Relaxed surfaces of Hf4MoGe7F32 (Pm)

Miller indices refer to the conventional cell with roughly a = 9.2 Å, b = 7.2 Å, c = 10.2 Å, beta = 104.2°. A slab's termination, or an adsorbate's site, needn't be the most stable one. Unless it was free, the lattice is the bulk crystal's, which may come from another functional.

A (001) slab (64 F, 14 Ge, 8 Hf and 2 Mo atoms, net moment 8 μB), relaxed in r2SCAN+rVV10 with the first 44 atoms held:
88
Lattice="7.1951 0 0 0 9.5725 0 0 0 32.7166" pbc="T T F"
Ge 0 2.554 12.383
Ge 3.598 7.14 12.546
F 0 4.378 12.616
F 0 9.556 12.701
F 2.222 2.725 12.797
F 4.973 2.725 12.797
F 3.598 5.192 12.814
F 1.436 7.066 12.968
F 5.759 7.066 12.968
F 3.598 9.532 13.545
Hf 0 8.087 13.947
Hf 3.598 3.485 13.999
F 0 2.501 14.34
F 3.598 7.196 14.442
F 2.11 4.424 15.028
F 5.085 4.424 15.028
Mo 0 4.471 15.125
F 1.41 8.971 15.064
F 5.785 8.971 15.064
F 3.598 1.994 15.243
F 0 6.555 15.342
Ge 3.598 9.125 15.306
Ge 0 1.194 17.375
F 3.598 3.591 17.473
Ge 3.598 6.103 17.547
F 0 8.833 17.643
F 2.154 1.108 17.739
F 5.041 1.108 17.739
F 1.421 6.363 17.798
F 5.774 6.363 17.798
F 0 3.651 18.319
F 3.598 7.99 18.421
Hf 3.598 2.107 18.722
Hf 0 7.184 18.925
F 0 1.296 19.263
F 3.598 5.617 19.275
F 2.207 2.91 19.9
F 4.988 2.91 19.9
F 1.444 8.17 19.925
F 5.751 8.17 19.925
F 3.598 0.451 20.028
Ge 0 3.275 20.098
F 0 5.694 20.169
Ge 3.598 8.104 20.323
F 3.598 6.118 7.525
Ge 0 3.861 7.554
Ge 3.598 8.758 7.602
F 0 1.908 7.75
F 2.139 3.715 7.906
F 5.056 3.715 7.906
F 1.423 9.036 7.867
F 5.772 9.036 7.867
F 3.598 1.021 8.499
F 0 6.231 8.472
Hf 3.598 4.724 8.854
Hf 0 0.246 9.013
F 3.598 8.202 9.304
F 0 3.906 9.439
F 1.445 1.218 10.031
F 5.75 1.218 10.031
F 2.213 5.533 10.042
F 4.982 5.533 10.042
F 3.598 3.042 10.153
F 0 8.317 10.247
Ge 0 5.9 10.252
Ge 3.598 1.133 10.411
Ge 0 9.5 22.242
F 0 1.76 22.457
Ge 3.598 4.568 22.47
F 0 6.947 22.623
F 2.224 0.121 22.662
F 4.971 0.121 22.662
F 3.598 2.639 22.704
F 1.436 4.453 22.892
F 5.759 4.453 22.892
F 3.598 7.024 23.529
Hf 3.598 0.893 23.858
Hf 0 5.484 23.875
F 0 9.477 24.193
F 3.598 4.653 24.382
Mo 0 1.886 24.92
F 2.103 1.862 24.853
F 5.092 1.862 24.853
F 1.433 6.325 24.982
F 5.762 6.325 24.982
F 3.598 9.114 25.23
F 0 3.94 25.27
Ge 3.598 6.518 25.254

A (001) slab (64 F, 14 Ge, 8 Hf and 2 Mo atoms, net moment 8 μB), relaxed in r2SCAN+rVV10 with the first 44 atoms held:
88
Lattice="7.1951 0 0 0 9.5725 0 0 0 32.8142" pbc="T T F"
Ge 0 3.779 12.492
F 3.598 6.176 12.59
Ge 3.598 8.688 12.664
F 0 1.845 12.76
F 2.154 3.693 12.856
F 5.041 3.693 12.856
F 1.421 8.948 12.915
F 5.774 8.948 12.915
F 0 6.236 13.436
F 3.598 1.002 13.538
Hf 3.598 4.692 13.839
Hf 0 0.197 14.042
F 0 3.881 14.38
F 3.598 8.202 14.392
F 1.444 1.182 15.042
F 5.751 1.182 15.042
F 2.207 5.495 15.017
F 4.988 5.495 15.017
F 3.598 3.036 15.145
Ge 0 5.86 15.215
F 0 8.279 15.286
Ge 3.598 1.117 15.44
Ge 0 2.554 17.375
Ge 3.598 7.14 17.538
F 0 4.378 17.608
F 0 9.556 17.693
F 2.222 2.725 17.788
F 4.973 2.725 17.788
F 3.598 5.192 17.806
F 1.436 7.066 17.959
F 5.759 7.066 17.959
F 3.598 9.532 18.537
Hf 0 8.087 18.938
Hf 3.598 3.485 18.99
F 0 2.501 19.332
F 3.598 7.196 19.433
F 2.11 4.424 20.019
F 5.085 4.424 20.019
Mo 0 4.471 20.117
F 1.41 8.971 20.055
F 5.785 8.971 20.055
F 3.598 1.994 20.235
F 0 6.555 20.334
Ge 3.598 9.125 20.298
Ge 0 5.174 7.396
F 0 6.973 7.611
Ge 3.598 0.199 7.737
F 0 2.466 7.717
F 2.202 5.344 7.857
F 4.993 5.344 7.857
F 3.598 7.804 7.935
F 1.46 0.072 8.155
F 5.735 0.072 8.155
F 3.598 2.526 8.664
Hf 0 1.11 9.077
Hf 3.598 6.062 9.05
F 0 5.091 9.337
F 3.598 0.219 9.614
F 2.111 6.993 10.102
F 5.084 6.993 10.102
F 1.397 2.036 10.182
F 5.798 2.036 10.182
Mo 0 7.057 10.15
F 3.598 4.577 10.316
Ge 3.598 2.192 10.438
F 0 9.13 10.46
Ge 0 1.16 22.317
F 3.598 3.626 22.451
Ge 3.598 6.111 22.567
F 2.161 1.108 22.685
F 5.034 1.108 22.685
F 0 8.847 22.654
F 1.418 6.392 22.853
F 5.777 6.392 22.853
F 0 3.753 23.425
F 3.598 8.028 23.427
Hf 3.598 2.118 23.675
Hf 0 7.202 23.996
F 0 1.336 24.215
F 3.598 5.655 24.295
F 2.172 2.892 24.823
F 5.023 2.892 24.823
F 1.447 8.235 24.946
F 5.748 8.235 24.946
F 3.598 0.488 25.014
Ge 0 3.173 25.117
F 0 5.802 25.318
Ge 3.598 8.145 25.302

A (101) slab (64 F, 14 Ge, 8 Hf and 2 Mo atoms, net moment 8 μB), relaxed in r2SCAN+rVV10 with the first 32 atoms held:
88
Lattice="7.1951 0 0 0 15.6624 0 0 0 27.4784" pbc="T T F"
F 3.598 2.943 12.024
F 0 10.987 12.047
F 3.598 9.849 12.109
Hf 3.598 11.957 12.139
F 3.598 13.897 12.104
Hf 0 3.947 12.202
F 0 5.873 12.161
F 0 1.878 12.319
F 3.598 5.322 12.802
F 0 13.41 12.8
Ge 0 8.069 13.535
F 1.41 3.929 13.626
F 5.785 3.929 13.626
F 2.207 11.838 13.559
F 4.988 11.838 13.559
Ge 3.598 0.137 13.746
Ge 3.598 3.896 13.912
Ge 0 11.997 13.943
F 2.222 7.941 13.964
F 4.973 7.941 13.964
F 1.421 0.181 14.104
F 5.774 0.181 14.104
F 3.598 14.333 14.78
F 0 9.337 14.866
F 0 6.793 15.021
F 3.598 5.831 15.403
Hf 3.598 7.772 15.376
Hf 0 0.108 15.498
F 0 2.196 15.541
F 3.598 9.845 15.533
F 0 13.829 15.524
F 3.598 1.05 15.614
Ge 0 0.468 7.478
Ge 3.598 8.553 7.76
F 2.19 0.465 7.934
F 5.005 0.465 7.934
F 1.43 8.54 8.092
F 5.766 8.54 8.092
F 0 1.857 8.594
F 3.598 6.988 8.61
F 0 14.982 9.015
Hf 3.598 0.282 9.327
F 3.598 14.046 9.301
F 0 6.42 9.395
F 3.598 2.39 9.493
Hf 0 8.314 9.473
F 0 10.447 9.518
F 3.598 9.334 9.562
Ge 3.598 4.053 10.501
Ge 0 12.087 10.523
F 2.109 0.416 10.725
F 5.086 0.416 10.725
Mo 0 0.428 10.824
F 1.444 3.738 10.82
F 5.751 3.738 10.82
F 2.143 11.783 10.77
F 5.052 11.783 10.77
F 1.456 8.48 10.868
F 5.739 8.48 10.868
Ge 3.598 8.184 11.14
Ge 0 3.888 16.443
Ge 3.598 11.526 16.519
F 2.142 3.583 16.7
F 5.053 3.583 16.7
F 2.105 7.876 16.747
F 5.09 7.876 16.747
F 1.445 11.213 16.797
F 5.75 11.213 16.797
F 1.446 0.256 16.885
F 5.749 0.256 16.885
Mo 0 7.849 16.858
Ge 3.598 15.621 17.162
F 3.598 1.629 18.115
F 0 2.79 18.051
Hf 3.598 3.763 18.093
F 3.598 5.663 18.146
F 3.598 10.385 18.096
Hf 0 11.414 18.209
F 0 13.316 18.246
F 0 9.314 18.328
F 0 5.162 18.947
F 3.598 12.759 18.971
F 2.165 3.587 19.478
F 5.03 3.587 19.478
F 1.449 11.272 19.585
F 5.746 11.272 19.585
Ge 0 3.615 19.834
Ge 3.598 11.23 19.893

A (10-1) slab (64 F, 14 Ge, 8 Hf and 2 Mo atoms, net moment 8 μB), relaxed in r2SCAN+rVV10 with the first 40 atoms held:
88
Lattice="7.1951 0 0 0 12.0968 0 0 0 30.6438" pbc="T T F"
F 3.598 10.049 12.209
F 0 3.991 12.422
F 1.436 11.327 12.954
F 5.759 11.327 12.954
F 2.154 5.344 13.149
F 5.041 5.344 13.149
Hf 0 9.938 13.222
Ge 3.598 8.229 13.285
F 1.41 8.516 13.299
F 5.785 8.516 13.299
Ge 3.598 11.628 13.259
F 2.207 2.54 13.372
F 4.988 2.54 13.372
Hf 3.598 3.965 13.396
Ge 0 5.592 13.43
Ge 0 2.167 13.556
F 3.598 9.431 14.634
F 0 3.401 14.89
F 0 10.106 15.141
F 3.598 4.127 15.33
F 3.598 6.869 15.314
F 0 0.711 15.489
F 3.598 1.486 15.942
F 0 7.314 16.249
Hf 3.598 7.025 17.249
Ge 3.598 2.616 17.337
F 2.222 8.444 17.324
F 4.973 8.444 17.324
Hf 0 0.866 17.424
F 1.421 2.261 17.404
F 5.774 2.261 17.404
Mo 0 5.535 17.404
F 2.11 5.642 17.422
F 5.085 5.642 17.422
Ge 0 8.881 17.423
Ge 3.598 11.291 17.368
F 1.444 11.577 17.651
F 5.751 11.577 17.651
F 3.598 0.812 18.372
F 0 7.637 18.777
F 3.598 0.019 7.579
F 0 5.88 7.748
F 3.598 6.955 8.055
F 0 0.581 8.315
Ge 0 2.318 9.136
F 2.223 1.88 9.33
F 4.972 1.88 9.33
Hf 3.598 0.442 9.421
F 1.42 7.677 9.537
F 5.775 7.677 9.537
Ge 3.598 8.038 9.455
Ge 3.598 4.662 9.556
Hf 0 6.268 9.601
Mo 0 11.088 9.684
F 2.096 11.176 9.714
F 5.1 11.176 9.714
F 1.467 4.906 9.946
F 5.728 4.906 9.946
F 3.598 6.353 10.516
F 0 1.463 10.719
F 0 9.65 11.177
F 3.598 3.836 11.285
F 3.598 0.47 11.523
F 0 6.473 11.707
F 0 4.172 18.986
F 3.598 10.404 19.072
F 3.598 6.943 19.33
F 0 0.904 19.513
F 3.598 4.408 20.113
F 0 10.432 20.256
F 1.483 5.815 20.666
F 5.712 5.815 20.666
F 2.121 11.885 20.886
F 5.074 11.885 20.886
Hf 0 4.483 21.057
Ge 3.598 6.097 21.078
Ge 3.598 2.742 21.225
F 1.405 3.052 21.171
F 5.79 3.052 21.171
F 2.204 9.098 21.187
F 4.991 9.098 21.187
Hf 3.598 10.541 21.199
Ge 0 0.034 21.253
Ge 0 8.783 21.412
F 3.598 3.895 22.576
F 0 10.029 22.705
F 0 4.945 22.896
F 3.598 10.84 23.064

A (10-2) slab (96 F, 21 Ge, 12 Hf and 3 Mo atoms, net moment 12 μB), relaxed in r2SCAN+rVV10 with the first 87 atoms held:
132
Lattice="7.1951 0 0 0 19.2806 0 0 0 33.5133" pbc="T T F"
F 1.436 2.947 12.052
F 5.759 2.947 12.052
F 3.598 7.849 12.405
F 1.421 12.136 12.446
F 5.774 12.136 12.446
F 3.598 17.197 12.403
Ge 3.598 3.099 12.452
Ge 3.598 12.488 12.528
F 3.598 10.42 12.743
F 3.598 0.533 12.819
F 0 17.224 13.438
F 0 7.516 13.495
F 0 0.945 13.556
Ge 0 5.388 13.792
F 2.207 5.804 13.775
F 4.988 5.804 13.775
F 0 10.094 13.844
Mo 0 15.13 13.773
F 2.11 15.221 13.832
F 5.085 15.221 13.832
Hf 3.598 16.554 14.235
Hf 3.598 7.096 14.375
F 2.154 8.458 14.707
F 5.041 8.458 14.707
F 0 13.229 14.653
F 2.222 17.822 14.878
F 4.973 17.822 14.878
F 0 3.274 14.969
Ge 0 8.571 15.065
Ge 0 18.181 15.146
F 0 5.976 15.512
F 3.598 3.799 15.698
F 3.598 13.14 15.755
F 0 16.495 15.88
Ge 3.598 11.04 16.001
Ge 3.598 1.126 16.072
F 1.41 11.297 16.13
F 5.785 11.297 16.13
F 3.598 15.694 16.127
F 3.598 6.462 16.208
F 1.444 1.273 16.447
F 5.751 1.273 16.447
Hf 0 12.628 16.636
Hf 0 2.631 16.801
F 1.436 14.006 16.955
F 5.759 14.006 16.955
F 1.421 3.915 17.348
F 5.774 3.915 17.348
F 3.598 8.975 17.305
F 3.598 18.908 17.308
Ge 3.598 4.266 17.431
Ge 3.598 14.158 17.355
F 3.598 2.198 17.646
F 3.598 11.592 17.721
F 0 9.002 18.34
F 0 18.575 18.398
F 0 12.004 18.459
F 0 1.872 18.747
Mo 0 6.908 18.675
F 2.11 6.999 18.735
F 5.085 6.999 18.735
Ge 0 16.447 18.694
F 2.207 16.863 18.677
F 4.988 16.863 18.677
Hf 3.598 8.332 19.137
Hf 3.598 18.155 19.277
F 2.154 0.236 19.61
F 5.041 0.236 19.61
F 0 5.007 19.556
F 2.222 9.6 19.781
F 4.973 9.6 19.781
F 0 14.333 19.872
Ge 0 0.349 19.967
Ge 0 9.959 20.049
F 0 17.035 20.415
F 3.598 14.858 20.6
F 3.598 4.918 20.658
F 0 8.273 20.782
Ge 3.598 2.818 20.904
F 1.41 3.075 21.032
F 5.785 3.075 21.032
F 3.598 7.472 21.029
Ge 3.598 12.184 20.974
F 3.598 17.52 21.111
F 1.444 12.332 21.349
F 5.751 12.332 21.349
Hf 0 4.406 21.539
F 3.598 5.954 7.505
F 0 6.119 8.414
Mo 0 4.11 9.024
F 2.094 4.18 9.058
F 5.101 4.18 9.058
Hf 3.598 5.534 9.348
F 0 2.168 9.753
F 2.222 6.877 9.877
F 4.973 6.877 9.877
Ge 0 7.361 9.877
F 0 11.326 10.047
F 3.598 2.078 10.843
F 3.598 12.127 10.801
F 0 5.927 10.965
Ge 3.598 0.013 11.086
F 1.43 0.266 11.224
F 5.765 0.266 11.224
Ge 3.598 9.328 11.179
F 3.598 4.669 11.269
F 1.452 9.45 11.589
F 5.743 9.45 11.589
Hf 0 1.557 11.738
Hf 0 10.835 11.876
Hf 0 13.687 21.704
F 1.458 5.798 21.789
F 5.737 5.798 21.789
Ge 3.598 5.955 22.247
F 3.598 10.676 22.161
F 1.419 14.94 22.3
F 5.776 14.94 22.3
Ge 3.598 15.301 22.348
F 3.598 3.245 22.62
F 3.598 13.254 22.555
F 0 10.19 23.229
F 0 3.977 23.389
F 2.203 8.6 23.533
F 4.992 8.6 23.533
Ge 0 8.209 23.615
F 0 12.836 23.622
Hf 3.598 9.91 24.152
F 2.115 11.25 24.418
F 5.08 11.25 24.418
Ge 0 11.313 24.834
F 0 8.831 25.304
F 3.598 9.367 25.961
